Relaxed structures: I41md TaAs(001) on P4mm BaTiO3(110)

6 cells of TaAs(001) on 3 of BaTiO3(110), with [010] along [1-11]; the film is strained by +0.8% and −4.7% in the plane and +1.9% along its normal. The learned potential PET-MAD placed the film on the substrate, for up to three pairs of terminations. DFT then relaxed up to 6 Å on each side of the interface, with the rest of the substrate held and the rest of the film rigid, and the same atoms of each slab alone.

The interface (24 As, 21 Ba, 63 O, 24 Ta and 21 Ti atoms), relaxed in r2SCAN+rVV10:
153
Lattice="4.0379 5.6231 0 -8.0758 5.6231 0 0 0 44.8" pbc="T T F"
O -6.103 7.019 6.989
O -2.065 7.019 6.989
O 1.973 7.019 6.989
Ba -4.04 5.618 8.01
Ba -0.002 5.618 8.01
Ba -4.04 11.241 8.01
O -4.111 2.929 8.172
O -0.074 2.929 8.172
O -4.111 8.552 8.172
Ti -1.979 2.592 8.253
Ti -6.017 8.215 8.253
Ti -1.979 8.215 8.253
O -6.12 4.353 9.496
O -2.082 4.353 9.496
O 1.956 4.353 9.496
O -2.053 1.456 9.66
O -6.091 7.079 9.66
O -2.053 7.079 9.66
Ba 0.016 2.79 11.009
Ti -5.972 5.542 10.966
Ti -1.935 5.542 10.966
Ti 2.103 5.542 10.966
O -4.129 5.612 10.964
O -0.091 5.612 10.964
O 3.947 5.612 10.964
Ba -4.022 8.413 11.009
Ba 0.016 8.413 11.009
O -2.063 4.217 12.392
O 1.974 4.217 12.392
O -6.101 7.029 12.392
O -2.063 7.029 12.392
O 1.974 7.029 12.392
O -2.063 9.841 12.392
Ti -1.951 2.812 13.797
O -0.085 2.812 13.797
Ba -8.063 5.623 13.797
Ba -4.025 5.623 13.797
Ba 0.013 5.623 13.797
Ti -5.989 8.435 13.797
O -4.123 8.435 13.797
Ti -1.951 8.435 13.797
O -0.085 8.435 13.797
O -2.063 4.217 15.203
O 1.974 4.217 15.203
O -6.101 7.029 15.203
O -2.063 7.029 15.203
O 1.974 7.029 15.203
O -2.063 9.841 15.203
Ba -4.025 2.812 16.609
Ba 0.013 2.812 16.609
Ti -5.989 5.623 16.609
O -4.123 5.623 16.609
Ti -1.951 5.623 16.609
O -0.085 5.623 16.609
Ti 2.087 5.623 16.609
O 3.953 5.623 16.609
Ba -4.025 8.435 16.609
O -2.063 4.217 18.015
O 1.974 4.217 18.015
O -6.101 7.029 18.015
O -2.063 7.029 18.015
O 1.974 7.029 18.015
O -2.063 9.841 18.015
Ti -1.951 2.812 19.42
O -0.085 2.812 19.42
Ba -8.063 5.623 19.42
Ba -4.025 5.623 19.42
Ba 0.013 5.623 19.42
Ti -5.989 8.435 19.42
O -4.123 8.435 19.42
Ti -1.951 8.435 19.42
O -0.085 8.435 19.42
O -2.066 4.137 20.848
O -2.049 6.997 20.772
O 2.019 4.186 20.905
O -6.084 7.021 20.895
O 2.007 6.987 20.862
O -2.061 9.826 20.957
Ba -0.058 2.81 22.198
O 0.017 5.571 22.185
Ti 1.966 5.628 22.163
Ti -6.063 5.69 22.231
Ti -2.045 5.693 22.159
Ba -4.092 2.863 22.266
O -4.076 5.642 22.253
O 4.023 5.617 22.312
Ba -4.008 8.478 22.309
O -1.96 6.957 23.426
O -6.109 7.099 23.72
O 1.901 7.069 23.704
O -2.035 4.162 23.84
O 1.942 4.18 23.844
O -5.919 4.289 24.073
Ba -0.073 5.663 24.873
Ba -3.865 5.973 24.944
Ba 3.91 5.611 24.971
Ti -2.104 2.771 25.096
Ti 1.727 2.801 25.108
O -0.13 2.783 25.508
O -3.827 8.72 25.644
Ti -1.883 9.049 25.746
O -3.821 3.325 25.796
O -1.728 7.106 26.107
O 1.985 6.593 26.384
O -5.627 7.195 26.376
Ta -4.482 8.593 27.567
Ta -0.976 2.039 27.762
Ta -3.569 3.921 27.775
Ta 1.184 5.064 27.899
Ta -6.259 5.915 27.86
Ta -1.483 6.734 27.944
As -1.988 9.12 28.664
As 1.354 2.64 28.817
As -1.205 4.379 28.795
As 3.554 5.325 28.761
As -3.894 6.321 28.753
As 0.785 7.325 28.938
Ta 0.451 1.156 30.73
Ta 2.447 3.996 30.718
Ta -4.965 4.906 30.666
Ta -2.896 7.725 30.702
Ta -2.225 3.065 30.791
Ta -0.234 5.837 30.787
As -5.27 7.253 31.737
As -3.258 10.056 31.748
As 0.121 3.499 31.782
As -2.606 5.396 31.761
As 2.137 6.322 31.772
As -0.572 8.213 31.763
Ta 1.457 2.576 33.759
Ta -1.236 4.451 33.759
Ta 3.475 5.388 33.759
Ta -3.927 6.325 33.759
Ta 0.783 7.262 33.759
Ta -1.908 9.137 33.759
As -0.9 2.108 34.757
As -3.592 3.982 34.757
As 1.119 4.919 34.757
As -6.284 5.856 34.757
As -1.573 6.794 34.757
As -4.265 8.668 34.757
Ta 0.109 3.515 36.746
Ta -2.583 5.389 36.746
Ta 2.128 6.326 36.746
Ta -5.275 7.264 36.746
Ta -0.564 8.201 36.746
Ta -3.256 10.075 36.746
As 0.443 1.171 37.752
As -2.249 3.045 37.752
As 2.462 3.982 37.752
As -4.941 4.92 37.752
As -0.23 5.857 37.752
As -2.922 7.731 37.752

The strained slab of I41md TaAs(001) alone (24 As and 24 Ta atoms), relaxed in r2SCAN+rVV10:
48
Lattice="4.0379 5.6231 0 -8.0758 5.6231 0 0 0 23.04" pbc="T T F"
Ta -1.298 1.605 6.564
Ta -3.99 3.479 6.564
Ta 0.721 4.417 6.564
Ta -6.682 5.354 6.564
Ta -1.971 6.291 6.564
Ta -4.663 8.165 6.564
As 1.057 2.074 7.389
As -1.635 3.948 7.389
As 3.076 4.885 7.389
As -4.327 5.822 7.389
As 0.384 6.76 7.389
As -2.308 8.634 7.389
Ta 0.047 0.668 9.359
Ta -2.645 2.543 9.359
Ta 2.066 3.48 9.359
Ta -5.337 4.417 9.359
Ta -0.626 5.354 9.359
Ta -3.318 7.229 9.359
As -0.29 3.011 10.377
As -2.981 4.886 10.377
As 1.73 5.823 10.377
As -5.673 6.76 10.377
As -0.962 7.697 10.377
As -3.654 9.572 10.377
Ta 1.056 2.074 12.362
Ta -1.636 3.948 12.362
Ta 3.075 4.885 12.362
Ta -4.328 5.822 12.362
Ta 0.383 6.76 12.362
Ta -2.309 8.634 12.362
As -1.3 1.605 13.36
As -3.992 3.479 13.36
As 0.719 4.417 13.36
As -6.684 5.354 13.36
As -1.973 6.291 13.36
As -4.665 8.165 13.36
Ta -0.291 3.012 15.349
Ta -2.983 4.887 15.349
Ta 1.728 5.824 15.349
Ta -5.675 6.761 15.349
Ta -0.964 7.698 15.349
Ta -3.656 9.573 15.349
As 0.043 0.668 16.355
As -2.649 2.542 16.355
As 2.062 3.48 16.355
As -5.341 4.417 16.355
As -0.63 5.354 16.355
As -3.322 7.228 16.355
